Relaxed crystal structures

Zr8CN2 (C2/m), relaxed in r2SCAN:
{"group": "C2/m", "cell": {"a": 10.388, "b": 7.703, "c": 4.952, "beta": 90.71}, "sites": [["Zr", "4i", 0.1778, 0, 0.7415], ["Zr", "4i", 0.3936, 0, 0.248], ["Zr", "8j", 0.1038, 0.2099, 0.2392], ["C", "2a", 0, 0, 0], ["N", "4i", 0.3899, 0, 0.7473]]}

Zr3(CN2)N3 (Pmmm), relaxed in r2SCAN:
{"group": "Pmmm", "cell": {"a": 3.331, "b": 4.325, "c": 8.924}, "sites": [["Zr", "1a", 0, 0, 0], ["Zr", "2t", 0.5, 0.5, 0.1913], ["N", "1e", 0, 0.5, 0], ["N", "2s", 0.5, 0, 0.1609], ["N", "2r", 0, 0.5, 0.3635], ["C", "1g", 0, 0.5, 0.5]]}

Zr7N9 (Immm), relaxed in r2SCAN:
{"group": "Immm", "cell": {"a": 9.694, "b": 9.815, "c": 4.451}, "sites": [["Zr", "2b", 0, 0.5, 0.5], ["Zr", "8n", 0.172, 0.3332, 0], ["Zr", "4h", 0, 0.1526, 0.5], ["N", "4g", 0, 0.2014, 0], ["N", "2d", 0.5, 0, 0.5], ["N", "8n", 0.342, 0.1775, 0], ["N", "4f", 0.338, 0.5, 0]]}

Zr3(CN2)N3 (R3m), relaxed in r2SCAN:
{"group": "R3m", "cell": {"a": 3.471, "c": 32.443}, "sites": [["Zr", "3a", 0, 0, 0.4163], ["Zr", "3a", 0, 0, 0.8345], ["Zr", "3a", 0, 0, 0.5843], ["C", "3a", 0, 0, -0.0027], ["N", "3a", 0, 0, 0.0347], ["N", "3a", 0, 0, 0.9591], ["N", "3a", 0, 0, 0.764], ["N", "3a", 0, 0, 0.484], ["N", "3a", 0, 0, 0.2184]]}

Zr7N9 (P-31m), relaxed in r2SCAN:
{"group": "P-31m", "cell": {"a": 5.646, "c": 7.822}, "sites": [["Zr", "1a", 0, 0, 0], ["Zr", "6k", 0.66, 0, 0.3189], ["N", "6k", 0.307, 0, 0.1875], ["N", "1b", 0, 0, 0.5], ["N", "2d", "1/3", "2/3", 0.5]]}

Zr5N6 (C2/m), relaxed in r2SCAN:
{"group": "C2/m", "cell": {"a": 5.638, "b": 9.785, "c": 10.606, "beta": 100.17}, "sites": [["Zr", "2a", 0, 0, 0], ["Zr", "4i", 0.7326, 0, 0.2386], ["Zr", "8j", 0.2536, 0.1742, 0.2361], ["Zr", "2d", 0, 0.5, 0.5], ["Zr", "4h", 0, 0.1668, 0.5], ["N", "4i", 0.3543, 0, 0.1396], ["N", "8j", 0.8939, 0.1535, 0.1393], ["N", "4i", 0.127, 0, 0.3793], ["N", "8j", 0.1244, 0.3327, 0.3724]]}

Zr9N10 (R3m), relaxed in r2SCAN:
{"group": "R3m", "cell": {"a": 3.269, "c": 77.482}, "sites": [["Zr", "3a", 0, 0, 0], ["Zr", "3a", 0, 0, 0.7012], ["Zr", "3a", 0, 0, 0.6322], ["Zr", "3a", 0, 0, 0.4018], ["Zr", "3a", 0, 0, 0.2648], ["Zr", "3a", 0, 0, 0.1027], ["Zr", "3a", 0, 0, 0.8974], ["Zr", "3a", 0, 0, 0.8065], ["Zr", "3a", 0, 0, 0.527], ["N", "3a", 0, 0, 0.3514], ["N", "3a", 0, 0, 0.3152], ["N", "3a", 0, 0, 0.0511], ["N", "3a", 0, 0, 0.9489], ["N", "3a", 0, 0, 0.7526], ["N", "3a", 0, 0, 0.5807], ["N", "3a", 0, 0, 0.4513], ["N", "3a", 0, 0, 0.2152], ["N", "3a", 0, 0, 0.149], ["N", "3a", 0, 0, 0.8507]]}

Zr10N11 (P-3m1), relaxed in r2SCAN:
{"group": "P-3m1", "cell": {"a": 3.292, "c": 27.366}, "sites": [["Zr", "2d", "1/3", "2/3", 0.0482], ["Zr", "2c", 0, 0, 0.1428], ["Zr", "2d", "1/3", "2/3", 0.7583], ["Zr", "2d", "1/3", "2/3", 0.3379], ["Zr", "2d", "1/3", "2/3", 0.5556], ["N", "1a", 0, 0, 0], ["N", "2d", "1/3", "2/3", 0.9041], ["N", "2d", "1/3", "2/3", 0.1912], ["N", "2c", 0, 0, 0.2844], ["N", "2c", 0, 0, 0.3827], ["N", "2d", "1/3", "2/3", 0.4673]]}

Zr11N12 (P-3m1), relaxed in r2SCAN:
{"group": "P-3m1", "cell": {"a": 3.3, "c": 29.719}, "sites": [["Zr", "1a", 0, 0, 0], ["Zr", "2d", "1/3", "2/3", 0.9122], ["Zr", "2d", "1/3", "2/3", 0.1758], ["Zr", "2c", 0, 0, 0.2635], ["Zr", "2d", "1/3", "2/3", 0.6477], ["Zr", "2d", "1/3", "2/3", 0.4491], ["N", "2d", "1/3", "2/3", 0.0439], ["N", "2c", 0, 0, 0.132], ["N", "2d", "1/3", "2/3", 0.7807], ["N", "2d", "1/3", "2/3", 0.3086], ["N", "2c", 0, 0, 0.392], ["N", "2d", "1/3", "2/3", 0.5301]]}
